Relaxed structures from a DFT study of the bcc Mo(110) / 3 atomic planes of N-terminated rock-salt TiN(111) / hcp Ru(0001) junction

They can include metastable forms and reference structures, such as a clean host or a free molecule. Learned potentials proposed many of the starting structures, and made any amorphous part.

One of the parted halves (Mo68N24Ti12), relaxed in r2SCAN with the first 28 atoms held:
104
Lattice="8.0601 0 0 1.6828 11.7742 0 0 0 37" pbc="T T F"
Mo 1.499 0.421 6.5
Mo 4.498 1.262 6.5
Mo 7.497 2.103 6.5
Mo 2.436 2.944 6.5
Mo 5.435 3.785 6.5
Mo 8.433 4.626 6.5
Mo 3.372 5.467 6.5
Mo 6.371 6.308 6.5
Mo 1.31 7.149 6.5
Mo 4.308 7.99 6.5
Mo 7.307 8.831 6.5
Mo 2.246 9.672 6.5
Mo 5.245 10.513 6.5
Mo 8.243 11.354 6.5
Mo 0 0 8.764
Mo 2.999 0.841 8.764
Mo 5.998 1.682 8.764
Mo 0.936 2.523 8.764
Mo 3.935 3.364 8.764
Mo 6.934 4.205 8.764
Mo 1.873 5.046 8.764
Mo 4.871 5.887 8.764
Mo 7.87 6.728 8.764
Mo 2.809 7.569 8.764
Mo 5.808 8.41 8.764
Mo 8.807 9.251 8.764
Mo 3.745 10.092 8.764
Mo 6.744 10.933 8.764
Mo 1.481 0.407 11.019
Mo 4.489 1.251 11.008
Mo 7.493 2.1 11.001
Mo 2.432 2.949 11
Mo 5.437 3.797 11.005
Mo 8.447 4.65 11.009
Mo 3.398 5.491 11.018
Mo 6.399 6.324 11.028
Mo 1.332 7.16 11.041
Mo 4.321 7.996 11.049
Mo 7.31 8.828 11.049
Mo 2.237 9.664 11.044
Mo 5.224 10.504 11.035
Mo 8.221 11.344 11.025
Mo 0.924 2.529 13.248
Mo 3.963 3.355 13.24
Mo 6.997 4.196 13.245
Mo 7.981 0.028 13.265
Mo 2.93 0.869 13.261
Mo 5.953 1.701 13.265
Mo 1.945 5.032 13.263
Mo 4.95 5.88 13.289
Mo 7.94 6.736 13.32
Mo 2.852 7.583 13.339
Mo 5.811 8.434 13.342
Mo 8.773 9.287 13.34
Mo 3.685 10.129 13.33
Mo 6.671 10.961 13.291
Mo 6.658 6.129 15.544
Mo 0.935 1.036 15.589
Mo 3.717 2.077 15.597
Mo 6.448 3.129 15.591
Mo 1.146 4.165 15.575
Mo 3.884 5.16 15.551
Mo 1.447 7.075 15.561
Mo 4.34 8.01 15.589
Mo 7.241 8.941 15.596
Mo 2.074 9.865 15.591
Mo 4.968 10.789 15.575
Mo 7.849 11.752 15.565
N 8.113 2.586 16.604
N 2.812 3.6 16.617
N 2.575 0.649 16.72
N 5.364 1.596 16.663
N 5.585 4.643 16.67
N 8.4 5.665 16.723
N 3.203 6.669 16.795
N 6.076 7.652 16.836
N 3.767 9.582 16.846
N 6.638 10.543 16.82
N 9.497 11.496 16.779
N 8.95 8.619 16.853
Ti 4.335 0.427 18.286
Ti 7.151 1.414 18.263
Ti 1.907 2.419 18.271
Ti 4.714 3.429 18.284
Ti 7.521 4.433 18.298
Ti 2.282 5.417 18.32
Ti 5.103 6.386 18.329
Ti 7.934 7.356 18.341
Ti 8.406 10.252 18.336
Ti 3.184 11.225 18.314
Ti 2.716 8.32 18.351
Ti 5.56 9.285 18.352
N 6.045 0.114 19.043
N 0.8 1.093 19.003
N 3.613 2.066 18.971
N 6.421 3.043 18.952
N 1.165 4.023 18.967
N 3.979 5.006 19.019
N 6.802 5.992 19.059
N 1.576 6.974 19.089
N 4.422 7.956 19.107
N 7.271 8.943 19.112
N 2.057 9.927 19.101
N 4.897 10.909 19.077

One of the parted halves (Ru75), relaxed in r2SCAN with the first 30 atoms held:
75
Lattice="8.0601 0 0 1.6828 11.7742 0 0 0 37" pbc="T T F"
Ru 0.846 0.039 27.258
Ru 3.533 0.039 27.258
Ru 6.22 0.039 27.258
Ru 2.258 2.394 27.258
Ru 4.944 2.394 27.258
Ru 7.631 2.394 27.258
Ru 0.982 4.749 27.258
Ru 3.669 4.749 27.258
Ru 6.356 4.749 27.258
Ru 2.393 7.103 27.258
Ru 5.08 7.103 27.258
Ru 7.767 7.103 27.258
Ru 3.805 9.458 27.258
Ru 6.491 9.458 27.258
Ru 9.178 9.458 27.258
Ru 0.902 1.604 29.39
Ru 3.589 1.604 29.39
Ru 6.276 1.604 29.39
Ru 2.314 3.959 29.39
Ru 5 3.959 29.39
Ru 7.687 3.959 29.39
Ru 1.038 6.314 29.39
Ru 3.725 6.314 29.39
Ru 6.411 6.314 29.39
Ru 2.449 8.668 29.39
Ru 5.136 8.668 29.39
Ru 7.823 8.668 29.39
Ru 3.861 11.023 29.39
Ru 6.547 11.023 29.39
Ru 9.234 11.023 29.39
Ru 0.913 1.598 20.928
Ru 3.6 1.598 20.928
Ru 6.287 1.597 20.928
Ru 2.324 3.952 20.927
Ru 5.01 3.954 20.927
Ru 7.697 3.954 20.928
Ru 1.049 6.307 20.927
Ru 3.734 6.309 20.928
Ru 6.422 6.308 20.927
Ru 2.46 8.663 20.928
Ru 5.147 8.662 20.928
Ru 7.833 8.663 20.928
Ru 3.871 11.018 20.928
Ru 6.556 11.019 20.927
Ru 9.244 11.017 20.927
Ru 0.85 0.037 22.978
Ru 3.536 0.037 22.98
Ru 6.223 0.037 22.979
Ru 2.261 2.392 22.979
Ru 4.948 2.393 22.978
Ru 7.634 2.392 22.979
Ru 0.985 4.747 22.978
Ru 3.672 4.747 22.978
Ru 6.358 4.747 22.979
Ru 2.396 7.102 22.979
Ru 5.083 7.102 22.978
Ru 7.77 7.102 22.978
Ru 3.808 9.457 22.978
Ru 6.494 9.457 22.979
Ru 9.181 9.456 22.979
Ru 0.905 1.602 25.127
Ru 3.592 1.602 25.127
Ru 6.278 1.602 25.127
Ru 2.316 3.957 25.127
Ru 5.003 3.957 25.128
Ru 7.689 3.957 25.127
Ru 1.04 6.312 25.127
Ru 3.727 6.312 25.127
Ru 6.414 6.312 25.127
Ru 2.452 8.666 25.127
Ru 5.138 8.666 25.127
Ru 7.825 8.666 25.127
Ru 3.863 11.022 25.127
Ru 6.55 11.021 25.127
Ru 9.236 11.021 25.127
